Relaxed point defects in TeSeSCa3 (Imm2)

Each is one defect in a periodic cell, named by the atoms that it adds and removes. Nearby atoms may have rearranged, and its site needn't be the most stable one. Unless it was free, the lattice is the bulk crystal's, which may come from another functional.

One S vacancy (Ca24S7Se8Te8, charge +2), loosely relaxed in r2SCAN+rVV10:
47
Lattice="-8.4129 6.0252 0 8.4129 6.0252 0 0 0 -12.7057" pbc="T T T"
Ca -4.208 3.013 -12.569
Ca -0.002 3.007 -12.594
Te -4.143 6.024 -12.645
Te 4.142 6.024 -12.646
Ca -4.208 9.035 -12.569
Ca -0.002 9.04 -12.594
S -2.096 2.988 -10.575
S 2.093 2.989 -10.576
S -2.095 9.06 -10.575
S 2.092 9.059 -10.576
Ca -6.342 6.024 -10.468
Ca 6.341 6.024 -10.468
Ca -2.028 6.025 -10.443
Ca 2.024 6.024 -10.442
Ca -0.001 2.998 -8.659
Ca 4.204 3.011 -8.68
Ca 4.204 9.037 -8.679
Ca -0.001 9.05 -8.659
Se -4.135 6.024 -8.496
Se 4.133 6.024 -8.496
Se -0.003 6.024 -8.388
Se 8.411 6.024 -8.385
Ca -6.065 6.024 -6.468
Ca 6.064 6.024 -6.467
Te -2.065 2.969 -6.299
Te 2.063 2.97 -6.298
Ca -2.107 6.024 -6.294
Ca 2.103 6.025 -6.295
Te -2.066 9.079 -6.3
Te 2.062 9.08 -6.298
S -4.217 6.024 -4.248
S -0.002 6.024 -4.222
S 4.212 6.024 -4.249
Ca -4.207 3.012 -4.083
Ca 4.205 3.012 -4.082
Ca -0.002 3.296 -4.038
Ca -0.003 8.753 -4.038
Ca -2.14 6.024 -2.291
Ca 2.136 6.024 -2.291
Ca -6.107 6.024 -2.178
Ca 6.107 6.024 -2.183
Se -2.098 2.972 -2.081
Se 2.095 2.973 -2.082
Se -2.098 9.076 -2.081
Se 2.094 9.075 -2.082
Te -0.001 6.024 -0.051
Te 8.41 6.023 -0.128

One S vacancy (Ca24S7Se8Te8, charge +1, atomic moments summing to 0.2 μB), relaxed in r2SCAN+rVV10:
47
Lattice="-8.4129 6.0252 0 8.4129 6.0252 0 0 0 -12.7057" pbc="T T T"
Te -4.194 6.024 -12.694
Te 4.192 6.024 -12.694
Ca -0.001 3.012 -12.602
Ca 4.205 3.011 -12.585
Ca -0.001 9.036 -12.602
Ca 4.205 9.037 -12.585
S -2.099 3.002 -10.577
S 2.096 3.002 -10.577
S -2.099 9.047 -10.578
S 2.096 9.047 -10.577
Ca -6.328 6.024 -10.452
Ca 6.325 6.024 -10.453
Ca -2.074 6.024 -10.448
Ca 2.071 6.024 -10.448
Ca -0.002 3.007 -8.662
Ca 4.205 3.012 -8.674
Ca -0.002 9.041 -8.662
Ca 4.205 9.037 -8.673
Se -4.177 6.024 -8.45
Se 4.174 6.024 -8.45
Se -0.002 6.024 -8.411
Se 8.411 6.024 -8.4
Ca -6.176 6.024 -6.363
Ca 6.173 6.024 -6.364
Te -2.083 2.991 -6.325
Te 2.08 2.991 -6.325
Ca -2.11 6.024 -6.279
Ca 2.108 6.024 -6.279
Te -2.084 9.057 -6.326
Te 2.078 9.057 -6.326
S -4.209 6.024 -4.238
S -0.001 6.024 -4.219
S 4.206 6.024 -4.239
Ca 4.205 3.012 -4.08
Ca -0.002 3.201 -4.053
Ca -0.002 8.847 -4.053
Ca 4.205 9.037 -4.08
Ca -6.245 6.024 -2.278
Ca -2.128 6.024 -2.295
Ca 2.125 6.024 -2.295
Ca 6.243 6.024 -2.279
Se -2.105 2.999 -2.071
Se 2.102 2.999 -2.071
Se -2.105 9.05 -2.071
Se 2.102 9.05 -2.071
Te -0.001 6.024 -0.024
Te 8.412 6.024 -0.05

One Se vacancy (Ca24S8Se7Te8, charge +2), loosely relaxed in r2SCAN+rVV10:
47
Lattice="-8.4129 6.0252 0 8.4129 6.0252 0 0 0 -12.7057" pbc="T T T"
Ca -4.206 3.016 -12.651
Ca 4.211 3.014 -12.652
Te 0.002 6.028 -12.661
Te 0.004 0.002 -12.584
Ca 0.002 3.02 -12.631
Ca 0.003 9.036 -12.63
S -2.093 2.959 -10.578
S 2.1 2.961 -10.578
Ca -6.143 6.028 -10.558
Ca 6.151 6.031 -10.555
S -2.092 9.095 -10.578
S 2.099 9.098 -10.579
Ca -2.124 6.032 -10.447
Ca 2.128 6.023 -10.446
Ca -4.204 3.016 -8.674
Ca 4.21 3.016 -8.672
Ca 0.002 3.219 -8.726
Ca 0.004 8.837 -8.726
Se -4.239 6.028 -8.408
Se 0.002 6.028 -8.432
Se 4.243 6.028 -8.408
Te -2.058 2.963 -6.417
Te 2.064 2.963 -6.418
Te -2.059 9.094 -6.418
Te 2.064 9.093 -6.418
Ca -2.092 6.028 -6.237
Ca 2.098 6.029 -6.236
Ca 6.123 6.028 -6.051
Ca -6.115 6.027 -6.049
S 0.003 6.028 -4.271
S 0.003 0.003 -4.243
S -4.141 6.028 -4.182
S 4.148 6.028 -4.182
Ca -4.204 3.016 -4.08
Ca 0.003 2.999 -4.095
Ca 4.21 3.014 -4.079
Ca 0.003 9.056 -4.096
Ca -6.325 6.028 -2.266
Ca -2.027 6.028 -2.314
Ca 2.033 6.027 -2.315
Ca 6.332 6.028 -2.265
Se -2.092 2.999 -2.084
Se 2.098 2.999 -2.084
Se -2.091 9.057 -2.085
Se 2.097 9.057 -2.084
Te -4.137 6.028 -0.052
Te 4.141 6.027 -0.049

One Se vacancy (Ca24S8Se7Te8, charge +1, atomic moments summing to 0.2 μB), loosely relaxed in r2SCAN+rVV10:
47
Lattice="-8.4129 6.0252 0 8.4129 6.0252 0 0 0 -12.7057" pbc="T T T"
Te 0.002 0.003 -12.671
Te 0.002 6.028 -12.693
Ca -4.204 3.016 -12.629
Ca 0.003 3.018 -12.62
Ca 4.21 3.015 -12.63
Ca 0.003 9.038 -12.62
S -2.096 2.993 -10.586
S 2.103 2.995 -10.586
S -2.096 9.061 -10.586
S 2.103 9.063 -10.586
Ca -6.289 6.028 -10.452
Ca 6.295 6.029 -10.452
Ca -2.115 6.029 -10.447
Ca 2.121 6.026 -10.448
Ca -4.203 3.015 -8.681
Ca 4.209 3.015 -8.68
Ca 0.003 3.119 -8.707
Ca 0.003 8.936 -8.707
Se -4.226 6.028 -8.417
Se 0.003 6.028 -8.439
Se 4.231 6.028 -8.417
Te -2.074 2.988 -6.397
Te 2.08 2.987 -6.396
Te -2.075 9.068 -6.397
Te 2.081 9.069 -6.397
Ca -2.094 6.028 -6.246
Ca 2.1 6.028 -6.246
Ca -6.197 6.028 -6.148
Ca 6.204 6.028 -6.149
S 0.004 0.003 -4.25
S -4.177 6.028 -4.219
S 0.003 6.028 -4.246
S 4.183 6.028 -4.219
Ca -4.203 3.015 -4.088
Ca 0.003 3.009 -4.091
Ca 4.21 3.015 -4.088
Ca 0.003 9.047 -4.091
Ca -6.317 6.028 -2.291
Ca -2.075 6.028 -2.306
Ca 2.081 6.028 -2.306
Ca 6.323 6.028 -2.293
Se -2.099 3.01 -2.081
Se 2.105 3.01 -2.081
Se -2.099 9.046 -2.082
Se 2.105 9.047 -2.081
Te -4.198 6.029 -0.002
Te 4.205 6.028 -0.003

One Te vacancy (Ca24S8Se8Te7, charge +2), loosely relaxed in r2SCAN+rVV10:
47
Lattice="-8.4129 6.0252 0 8.4129 6.0252 0 0 0 -12.7057" pbc="T T T"
Ca 0.001 3.04 -12.609
Ca -4.204 9.033 -12.612
Ca 0.003 9.003 -12.607
Ca 4.207 9.034 -12.61
S -2.073 2.928 -10.624
S 2.076 2.931 -10.622
S -2.072 9.114 -10.625
S 2.075 9.117 -10.625
Ca -2.105 6.025 -10.447
Ca 2.109 6.013 -10.448
Ca -6.201 6.022 -10.319
Ca 6.203 6.024 -10.317
Ca 0 3.01 -8.664
Ca -4.202 9.035 -8.652
Ca 0.002 9.033 -8.666
Ca 4.207 9.035 -8.654
Se -8.411 6.023 -8.505
Se 0.002 6.022 -8.464
Se -4.152 6.023 -8.403
Se 4.153 6.022 -8.403
Te -2.1 2.999 -6.356
Te 2.103 2.999 -6.356
Te -2.1 9.044 -6.355
Te 2.103 9.045 -6.357
Ca -6.307 6.021 -6.275
Ca -2.047 6.023 -6.257
Ca 2.049 6.023 -6.257
Ca 6.308 6.021 -6.276
S -4.158 6.024 -4.257
S 4.161 6.024 -4.257
S 0.002 6.022 -4.2
S 0.001 12.047 -4.186
Ca -4.206 3.012 -4.096
Ca 0.001 3.012 -4.091
Ca -4.203 9.037 -4.095
Ca 0.002 9.042 -4.092
Ca -6.204 6.023 -2.459
Ca 6.206 6.023 -2.46
Ca -2.103 6.024 -2.316
Ca 2.106 6.024 -2.316
Se -2.071 2.941 -2.033
Se 2.073 2.941 -2.033
Se -2.068 9.104 -2.032
Se 2.072 9.103 -2.033
Te -4.303 6.021 -0.01
Te 0.001 6.023 -0.004
Te 4.307 6.022 -0.011

One Te vacancy (Ca24S8Se8Te7, charge +1, atomic moments summing to 0.2 μB), loosely relaxed in r2SCAN+rVV10:
47
Lattice="-8.4129 6.0252 0 8.4129 6.0252 0 0 0 -12.7057" pbc="T T T"
Ca 0.001 2.939 -12.609
Ca -4.205 9.035 -12.61
Ca 4.208 9.035 -12.609
Ca 0.002 9.106 -12.609
S -2.084 2.962 -10.61
S 2.088 2.963 -10.61
S -2.084 9.082 -10.61
S 2.087 9.083 -10.61
Ca -6.309 6.022 -10.424
Ca -2.102 6.024 -10.447
Ca 2.105 6.019 -10.447
Ca 6.313 6.023 -10.424
Ca 0.002 3.013 -8.667
Ca -4.204 9.035 -8.668
Ca 0.002 9.031 -8.668
Ca 4.207 9.035 -8.669
Se 0.002 12.047 -8.452
Se -4.201 6.022 -8.442
Se 0.001 6.022 -8.44
Se 4.204 6.022 -8.442
Te -2.104 3.006 -6.358
Te 2.107 3.005 -6.357
Te -2.103 9.038 -6.357
Te 2.105 9.038 -6.357
Ca -6.305 6.022 -6.267
Ca -2.088 6.022 -6.26
Ca 2.091 6.022 -6.26
Ca 6.308 6.022 -6.267
S -4.197 6.023 -4.226
S 0.002 6.022 -4.221
S 4.199 6.023 -4.226
S 0.001 12.047 -4.202
Ca -4.205 3.011 -4.085
Ca 0.001 3.015 -4.095
Ca -4.205 9.036 -4.085
Ca 0.001 9.033 -4.094
Ca -6.284 6.023 -2.36
Ca 6.286 6.023 -2.361
Ca -2.099 6.023 -2.313
Ca 2.102 6.023 -2.313
Se -2.079 2.968 -2.049
Se 2.082 2.968 -2.049
Se -2.079 9.078 -2.048
Se 2.082 9.077 -2.048
Te -4.262 6.023 -0.01
Te 0.001 6.023 -0.002
Te 4.266 6.023 -0.01

One Ca vacancy (Ca23S8Se8Te8, charge -2), relaxed in r2SCAN+rVV10:
47
Lattice="-8.4129 6.0252 0 8.4129 6.0252 0 0 0 -12.7057" pbc="T T T"
Te -8.411 6.023 -12.695
Te 0.002 6.028 -12.696
Ca -4.193 3.013 -12.635
Ca 4.197 3.012 -12.635
Ca 0.002 9.038 -12.646
S -2.084 3.013 -10.589
S 2.088 3.013 -10.588
S -2.092 9.038 -10.582
S 2.097 9.038 -10.583
Ca -6.293 6.033 -10.439
Ca -2.116 6.017 -10.438
Ca 2.12 6.017 -10.439
Ca 6.297 6.033 -10.438
Ca 0.003 9.038 -8.655
Ca -4.163 3.013 -8.643
Ca 0.001 3.012 -8.635
Ca 4.168 3.012 -8.641
Se -4.206 6.025 -8.427
Se 0.003 6.037 -8.443
Se 4.207 6.025 -8.427
Se 0.004 12.039 -8.443
Te -2.13 9.037 -6.378
Te 2.138 9.039 -6.38
Te -2.055 3.013 -6.33
Te 2.056 3.014 -6.331
Ca -6.349 6.046 -6.216
Ca -2.056 6.003 -6.216
Ca 2.065 6.006 -6.216
Ca 6.356 6.046 -6.217
S -4.202 6.027 -4.231
S 4.212 6.026 -4.232
S 0 6.227 -4.248
S 0.001 11.849 -4.248
Ca -4.159 3.011 -4.083
Ca 4.16 3.008 -4.084
Ca 0.005 9.038 -4.092
Ca -2.056 5.958 -2.357
Ca 2.06 5.957 -2.362
Ca -6.354 6.091 -2.36
Ca 6.357 6.091 -2.357
Se -2.116 9.038 -2.067
Se 2.121 9.038 -2.064
Se -2.147 3.012 -2.033
Se 2.15 3.012 -2.03
Ca 0 3.013 -0.012
Te -4.206 6.025 -0.009
Te 4.207 6.025 -0.01

One Ca vacancy (Ca23S8Se8Te8, charge -1, atomic moments summing to 0.6 μB), relaxed in r2SCAN+rVV10:
47
Lattice="-8.4129 6.0252 0 8.4129 6.0252 0 0 0 -12.7057" pbc="T T T"
Ca -4.201 3.013 -12.655
Ca 4.206 3.012 -12.654
Te 0.002 6.03 -12.691
Te 0.002 12.045 -12.691
Ca 0.002 9.038 -12.644
S -2.101 3.013 -10.6
S 2.105 3.013 -10.6
S -2.1 9.038 -10.576
S 2.106 9.038 -10.576
Ca -6.296 6.013 -10.447
Ca -2.113 6.037 -10.447
Ca 2.117 6.037 -10.447
Ca 6.3 6.014 -10.447
Ca 0.001 3.013 -8.765
Ca -4.158 3.013 -8.692
Ca 4.162 3.013 -8.691
Ca 0.003 9.038 -8.657
Se -4.204 6.024 -8.405
Se 0.003 6.036 -8.433
Se 4.209 6.026 -8.405
Se 0.004 12.039 -8.433
Te -2.204 9.038 -6.378
Te 2.21 9.038 -6.38
Te -1.871 3.013 -6.266
Te 1.873 3.012 -6.268
Ca -6.347 6.01 -6.208
Ca -2.062 6.04 -6.211
Ca 2.066 6.041 -6.208
Ca 6.351 6.011 -6.211
S 0 6.235 -4.26
S 0.001 11.84 -4.26
S -4.203 6.026 -4.238
S 4.21 6.025 -4.238
Ca 0.005 9.038 -4.092
Ca -4.154 3.012 -4.03
Ca 4.155 3.012 -4.029
Ca 2.059 5.964 -2.351
Ca -6.354 6.086 -2.35
Ca -2.055 5.964 -2.348
Ca 6.358 6.086 -2.348
Se -2.104 9.038 -2.067
Se 2.109 9.038 -2.065
Se -2.134 3.013 -2.039
Se 2.138 3.013 -2.038
Ca 0.002 3.012 -0.032
Te -4.206 6.025 -0.006
Te 4.207 6.025 -0.006

One interstitial S atom (Ca24S9Se8Te8, charge -2), relaxed in r2SCAN+rVV10:
49
Lattice="-8.4129 6.0252 0 8.4129 6.0252 0 0 0 -12.7057" pbc="T T T"
Ca -4.192 8.934 -12.652
Ca -0.028 3.111 -12.591
Ca 4.203 8.927 -12.625
Ca 0.038 9.14 -12.589
S -2.15 2.978 -10.582
S 1.766 3.424 -10.579
S 2.149 9.008 -10.583
S -1.758 9.474 -10.59
Ca 2.023 6.106 -10.463
Ca 6.388 6.115 -10.463
S -4.181 7.542 -10.499
Ca -6.189 5.906 -10.419
Ca -2.218 5.867 -10.417
Ca 4.203 3.241 -8.672
Ca 0.037 9.106 -8.654
Ca -0.039 3.075 -8.646
Ca 4.201 8.921 -8.605
Se 0.052 0.074 -8.393
Se -0.054 6.096 -8.395
Se 4.203 6.075 -8.416
Se -4.213 5.604 -8.105
Te 2.113 2.987 -6.357
Te -2.116 9.013 -6.359
Te -2.077 2.95 -6.284
Ca -6.303 5.979 -6.255
Ca -2.117 5.979 -6.258
Ca 2.081 5.997 -6.266
Ca 6.328 5.997 -6.267
Te 2.073 8.975 -6.286
S -4.207 6.046 -4.271
S 0.018 5.97 -4.252
S -0.024 11.997 -4.252
S 4.206 6.006 -4.231
Ca 0.024 2.978 -4.084
Ca 4.206 3.013 -4.091
Ca -0.025 9.002 -4.086
Ca 4.205 9.031 -4.059
Ca -6.332 5.999 -2.401
Ca -2.086 5.997 -2.398
Ca 2.089 6.003 -2.298
Ca 6.321 6.004 -2.297
Se -2.069 2.945 -2.112
Se 2.102 3.013 -2.099
Se -2.099 9.04 -2.102
Se 2.066 8.968 -2.114
Te -4.21 5.764 -0.371
Te 0.086 0.108 -0.043
Te 4.203 5.951 -0.011
Te -0.09 6.131 -0.041

One interstitial S atom (Ca24S9Se8Te8, charge -1, atomic moments summing to 0.6 μB), relaxed in r2SCAN+rVV10:
49
Lattice="-8.4129 6.0252 0 8.4129 6.0252 0 0 0 -12.7057" pbc="T T T"
Ca 0.003 3.088 -12.579
Ca 4.206 8.944 -12.589
Ca -0.002 9.114 -12.578
S -4.201 7.278 -10.884
S -2.133 2.987 -10.558
S 1.873 3.361 -10.553
S 2.132 9.012 -10.558
S -1.871 9.389 -10.553
Ca 2.054 6.086 -10.428
Ca 6.359 6.087 -10.429
Ca -6.303 5.829 -10.343
Ca -2.107 5.826 -10.339
Ca 4.208 3.024 -8.815
Ca -0.004 3.045 -8.624
Ca 4.205 8.951 -8.584
Ca 0.005 9.073 -8.624
Se 0.019 0.051 -8.362
Se 4.206 6.016 -8.421
Se -0.018 6.076 -8.36
Se -4.207 5.758 -8.144
Te 2.138 2.999 -6.373
Te -2.138 9.023 -6.372
Te -2.089 2.981 -6.295
Ca 2.123 6.005 -6.26
Ca 6.29 6.004 -6.261
Te 2.089 9.007 -6.295
Ca -6.303 6.008 -6.233
Ca -2.111 6.007 -6.232
S 0.04 6.002 -4.257
S 8.371 6.003 -4.258
S -4.207 6.048 -4.229
S 4.206 6.027 -4.211
Ca 0.021 3.009 -4.101
Ca 4.206 3.021 -4.097
Ca -0.022 9.033 -4.101
Ca -4.207 3.03 -4.044
Ca -6.391 6.039 -2.411
Ca -2.025 6.039 -2.41
Ca 2.089 6.039 -2.298
Ca 6.322 6.039 -2.298
Se -2.069 2.993 -2.083
Se 2.092 3.035 -2.098
Se 2.068 9.018 -2.083
Se -2.093 9.061 -2.097
Te -4.21 5.793 -0.41
Te 0.073 0.084 -0.005
Ca 4.206 3.039 -0.03
Te 4.205 6.005 -0.005
Te -0.075 6.109 -0.003

One interstitial Se atom (Ca24S8Se9Te8, charge -2), relaxed in r2SCAN+rVV10:
49
Lattice="-8.4129 6.0252 0 8.4129 6.0252 0 0 0 -12.7057" pbc="T T T"
Ca -0.024 3.111 -12.59
Ca 4.204 8.926 -12.636
Ca 0.04 9.14 -12.592
S -2.157 2.96 -10.582
S 1.732 3.458 -10.571
S 2.158 8.991 -10.584
S -1.717 9.511 -10.592
Ca 2.012 6.114 -10.462
Ca 6.399 6.123 -10.463
Se -4.173 7.565 -10.49
Ca -6.224 5.83 -10.417
Ca -2.173 5.794 -10.413
Ca 0.036 9.095 -8.651
Ca -0.039 3.062 -8.637
Ca 4.19 3.309 -8.601
Ca 4.201 8.917 -8.597
Se 0.055 0.071 -8.38
Se -0.055 6.094 -8.38
Se 4.202 6.1 -8.408
Se -4.214 5.574 -8.095
Te -2.11 9.014 -6.355
Te -2.077 2.95 -6.279
Te 2.102 2.99 -6.343
Ca -6.299 5.979 -6.256
Ca -2.122 5.98 -6.26
Ca 2.075 6.001 -6.255
Ca 6.333 6 -6.259
Te 2.071 8.974 -6.282
S 0.013 5.97 -4.252
S -4.207 6.054 -4.276
S -0.022 11.996 -4.253
S 4.206 6.005 -4.23
Ca 0.014 2.98 -4.083
Ca 4.207 3.013 -4.098
Ca -0.018 9.004 -4.091
Ca 4.203 9.038 -4.052
Ca -6.33 6 -2.407
Ca -2.089 5.998 -2.401
Ca 2.086 6.009 -2.302
Ca 6.323 6.01 -2.3
Se -2.066 2.943 -2.111
Se 2.094 3.019 -2.113
Se -2.088 9.044 -2.118
Se 2.061 8.965 -2.116
Te -4.213 5.745 -0.391
Te 0.091 0.112 -0.054
Te 4.202 5.952 -0.005
Te -0.092 6.132 -0.049
Ca -4.19 8.948 -0.041

One interstitial Se atom (Ca24S8Se9Te8, charge -1, atomic moments summing to 0.6 μB), loosely relaxed in r2SCAN+rVV10:
49
Lattice="-8.4129 6.0252 0 8.4129 6.0252 0 0 0 -12.7057" pbc="T T T"
Ca 0.01 3.088 -12.58
Ca 4.206 8.947 -12.591
Ca -0.011 9.117 -12.574
Se -4.181 7.293 -10.882
S -2.128 2.966 -10.555
S 2.129 8.995 -10.557
S 1.849 3.39 -10.54
S -1.842 9.433 -10.534
Ca 2.051 6.095 -10.429
Ca 6.364 6.102 -10.429
Ca -6.338 5.773 -10.32
Ca -2.061 5.752 -10.306
Ca 4.208 3.113 -8.786
Ca 0.003 3.031 -8.607
Ca 4.203 8.942 -8.578
Ca 0.005 9.065 -8.608
Se 4.206 6.034 -8.415
Se 0.015 0.051 -8.347
Se -0.008 6.075 -8.342
Se -4.208 5.722 -8.13
Te 2.141 2.996 -6.369
Te -2.139 9.021 -6.371
Te -2.093 2.978 -6.293
Ca 6.288 6.005 -6.254
Te 2.091 9.005 -6.288
Ca -6.299 6.004 -6.234
Ca -2.116 6.003 -6.231
Ca 2.125 6.006 -6.249
S 0.041 6.001 -4.262
S 8.365 6.002 -4.267
S 4.206 6.026 -4.206
S -4.209 6.054 -4.241
Ca 0.013 3.011 -4.109
Ca 4.207 3.019 -4.106
Ca -0.018 9.033 -4.107
Ca -4.208 3.034 -4.039
Ca -6.405 6.038 -2.429
Ca -2.02 6.036 -2.422
Ca 2.083 6.044 -2.297
Ca 6.327 6.044 -2.298
Se -2.063 2.986 -2.087
Se 2.08 3.04 -2.117
Se 2.059 9.01 -2.087
Se -2.085 9.064 -2.112
Te -4.218 5.771 -0.467
Ca 4.2 3.068 -0.118
Te 0.08 0.088 -0.004
Te 4.205 6.013 -0.004
Te -0.087 6.111 0.001

One interstitial Te atom (Ca24S8Se8Te9, charge -2), relaxed in r2SCAN+rVV10:
49
Lattice="-8.4129 6.0252 0 8.4129 6.0252 0 0 0 -12.7057" pbc="T T T"
Ca -0.007 2.94 -12.693
Ca 4.211 8.96 -12.694
Te -2.11 8.661 -10.986
S -2.104 2.949 -10.669
S 2.095 3.032 -10.729
S 2.111 9.05 -10.728
Ca -2.105 5.741 -10.553
Ca -6.221 6.039 -10.575
Ca 2.016 6.031 -10.581
Ca 6.309 6.146 -10.462
Ca 0.093 3.024 -8.728
Ca -4.191 9.027 -8.67
Ca -0.01 9.004 -8.68
Ca 4.114 9.043 -8.729
S 6.324 4.539 -8.491
Se -4.156 5.947 -8.508
Se -0.048 5.949 -8.509
Se -8.005 6.296 -8.519
Se 3.806 6.277 -8.525
Te -2.105 2.833 -6.465
Te 2.148 3.032 -6.352
Ca -2.102 5.823 -6.36
Te 2.056 9.055 -6.354
Ca 6.322 5.832 -6.283
Ca -6.233 6.036 -6.349
Ca 2.038 6.034 -6.348
Te -2.111 8.683 -6.062
S -4.229 5.869 -4.284
S 0.022 5.872 -4.288
S 4.199 5.965 -4.285
S 0.009 11.987 -4.285
Ca -0.025 2.926 -4.196
Ca 4.231 8.95 -4.196
Ca -4.226 8.977 -4.083
Ca 0.013 8.967 -4.087
Ca -2.104 5.989 -2.454
Ca -6.324 5.917 -2.42
Ca 2.115 5.918 -2.418
Ca 6.31 5.957 -2.389
Se -2.104 2.94 -2.164
Se 2.032 2.898 -2.183
Se 2.171 8.923 -2.185
Se -2.105 9.009 -2.129
Te -4.213 5.914 -0.185
Te 0.005 5.918 -0.184
Ca 4.035 2.939 -0.107
Te 4.206 5.963 -0.093
Ca 0.166 8.965 -0.108
Te 0.002 11.992 -0.09

One interstitial Te atom (Ca24S8Se8Te9, charge -1, atomic moments summing to 0.6 μB), relaxed in r2SCAN+rVV10:
49
Lattice="-8.4129 6.0252 0 8.4129 6.0252 0 0 0 -12.7057" pbc="T T T"
Ca -0.007 2.956 -12.703
Te -2.146 8.57 -11.013
S -2.113 2.995 -10.659
S 2.079 3.01 -10.684
S 2.125 9.012 -10.684
Ca 6.282 6.312 -10.566
Ca -2.114 5.7 -10.473
Ca -6.282 6.016 -10.502
Ca 2.072 5.979 -10.535
S -1.971 10.342 -9.008
Ca 0.074 3.027 -8.684
Ca 0.115 8.851 -8.653
Ca 4.134 9.039 -8.69
Ca -4.244 9.006 -8.649
Se -0.009 5.929 -8.466
Se -4.194 5.953 -8.463
Se 3.96 6.204 -8.458
Se 0.283 0.258 -8.413
Ca 6.353 5.826 -6.558
Te -2.117 2.867 -6.444
Te 2.131 3.032 -6.335
Ca -2.11 5.87 -6.309
Ca -6.255 6.036 -6.288
Ca 2.08 6.025 -6.288
Te 2.09 9.05 -6.332
Te -2.116 8.799 -6.177
S -4.208 5.919 -4.263
S -0.008 5.926 -4.278
S 4.213 5.969 -4.306
S -0.008 11.988 -4.312
Ca -0.049 2.925 -4.194
Ca 4.25 8.946 -4.172
Ca -4.21 9 -4.097
Ca -0.013 8.986 -4.106
Ca -6.329 5.941 -2.416
Ca 2.103 5.944 -2.423
Ca -2.111 5.986 -2.388
Ca 6.311 5.961 -2.424
Se 2.013 2.925 -2.2
Se 2.162 8.95 -2.193
Se -2.104 2.951 -2.137
Se -2.109 9.005 -2.121
Ca 3.969 2.951 -0.129
Te -4.246 5.936 -0.117
Te 0.015 5.941 -0.119
Te 4.196 5.965 -0.098
Ca 0.195 8.98 -0.111
Te -0.003 11.993 -0.073
Ca 4.195 8.981 -0.002

One interstitial Ca atom (Ca25S8Se8Te8, charge +2), loosely relaxed in r2SCAN+rVV10:
49
Lattice="-8.4129 6.0252 0 8.4129 6.0252 0 0 0 -12.7057" pbc="T T T"
Te -4.271 6.052 -12.692
Te 0.065 6.052 -12.693
Ca -4.092 2.989 -12.615
Ca -0.116 2.991 -12.614
Ca 3.559 3.153 -12.641
Ca -2.103 7.932 -12.577
Ca 0.648 9.178 -12.639
S -2.103 2.957 -10.568
S 1.97 3.03 -10.525
S 2.238 9.054 -10.524
Ca 6.31 6.001 -10.405
S -2.101 9.171 -10.369
Ca -6.342 6.052 -10.348
Ca 2.136 6.052 -10.349
Ca -2.102 5.706 -10.215
Ca -0.011 2.953 -8.593
Ca 4.177 3.001 -8.601
Ca 0.031 9.026 -8.599
Ca 4.218 8.977 -8.592
Se -4.226 6.005 -8.396
Se 0.021 6.005 -8.395
Se 4.217 6.004 -8.401
Se -0.01 12.029 -8.4
Te -2.104 3.017 -6.369
Te 2.086 2.992 -6.352
Te -2.102 9.025 -6.352
Te 2.121 9.017 -6.352
Ca -6.329 6.003 -6.259
Ca -2.102 6.035 -6.266
Ca 2.123 6.003 -6.26
Ca 6.31 6.006 -6.254
S -4.224 6.019 -4.259
S 0.02 6.018 -4.259
Ca -0.04 2.973 -4.162
Ca 4.174 3.007 -4.157
S 4.217 6.012 -4.245
Ca 0.033 9.032 -4.157
Ca 4.246 8.998 -4.161
S -0.01 12.037 -4.244
Ca -2.103 5.891 -2.514
Ca -6.339 6.046 -2.398
Ca 2.133 6.046 -2.398
Ca 6.309 6.028 -2.343
Se 1.967 3.034 -2.165
Se -2.103 9.084 -2.249
Se 2.238 9.059 -2.164
Se -2.103 3.005 -2.086
Te 4.21 6.018 -0.002
Te -0.004 12.046 -0.004

S in place of one Ca atom (Ca23S9Se8Te8, charge +2), loosely relaxed in r2SCAN+rVV10:
48
Lattice="-8.4129 6.0252 0 8.4129 6.0252 0 0 0 -12.7057" pbc="T T T"
Ca 0.002 3.006 -12.638
Ca -4.16 9.015 -12.589
Ca 0.002 9.03 -12.617
Ca 4.168 9.014 -12.59
S 2.129 2.997 -10.553
S -2.092 9.041 -10.579
S 2.097 9.041 -10.581
S -2.121 2.996 -10.548
Ca -6.313 6.031 -10.459
Ca -2.069 6.011 -10.452
Ca 2.077 6.011 -10.453
Ca 6.319 6.031 -10.457
Ca 0.007 3.015 -8.702
Ca -4.148 9.035 -8.727
Ca 4.153 9.034 -8.728
Ca 0.002 9.05 -8.668
Se 0.004 0.03 -8.397
Se -4.165 6.022 -8.412
Se 0.004 6.019 -8.41
Se 4.172 6.023 -8.412
Ca -6.192 6.05 -6.33
Ca 6.199 6.048 -6.332
Ca -2.086 6.081 -6.253
Ca 2.094 6.08 -6.252
Te -2.117 9.097 -6.329
Te 2.119 9.097 -6.329
Te -1.903 3.037 -6.095
Te 1.912 3.039 -6.096
S 0.001 0.51 -4.268
S 0.007 2.631 -4.268
S 0.004 6.028 -4.27
S -4.202 6.035 -4.244
S 4.21 6.035 -4.244
Ca 0.002 8.757 -4.068
Ca -4.173 9.039 -4.024
Ca 4.176 9.038 -4.026
Ca -6.247 6.045 -2.274
Ca -2.069 5.964 -2.343
Ca 2.077 5.962 -2.343
Ca 6.252 6.044 -2.272
Se -1.999 2.971 -2.187
Se 2.005 2.971 -2.182
Se -2.073 9.057 -2.079
Se 2.078 9.057 -2.078
Te -4.166 6 -0.014
Te 0.004 6.013 -0.013
Te 4.174 6.001 -0.014
Te 0.002 12.047 -0.02
